Relaxed structures: GaP/AlP on Al0.5625Ga0.4375P(001)

Each layer is strained to the substrate's lattice, and an alloy is one quasirandom cell.

A superlattice of the two layers (Al6Ga6P12), relaxed in r2SCAN:
24
Lattice="3.8544 0 0 0 3.8544 0 0 0 32.6829" pbc="T T T"
Ga 0 0 0.668
P 1.927 0 2.026
Ga 1.927 1.927 3.382
P 0 1.927 4.738
Ga 0 0 6.094
P 1.927 0 7.45
Ga 1.927 1.927 8.806
P 0 1.927 10.162
Ga 0 0 11.518
P 1.927 0 12.874
Ga 1.927 1.927 14.231
P 0 1.927 15.594
Al 0 0 16.954
P 1.927 0 18.32
Al 1.927 1.927 19.687
P 0 1.927 21.055
Al 0 0 22.422
P 1.927 0 23.789
Al 1.927 1.927 25.157
P 0 1.927 26.525
Al 0 0 27.892
P 1.927 0 29.26
Al 1.927 1.927 30.627
P 0 1.927 31.988
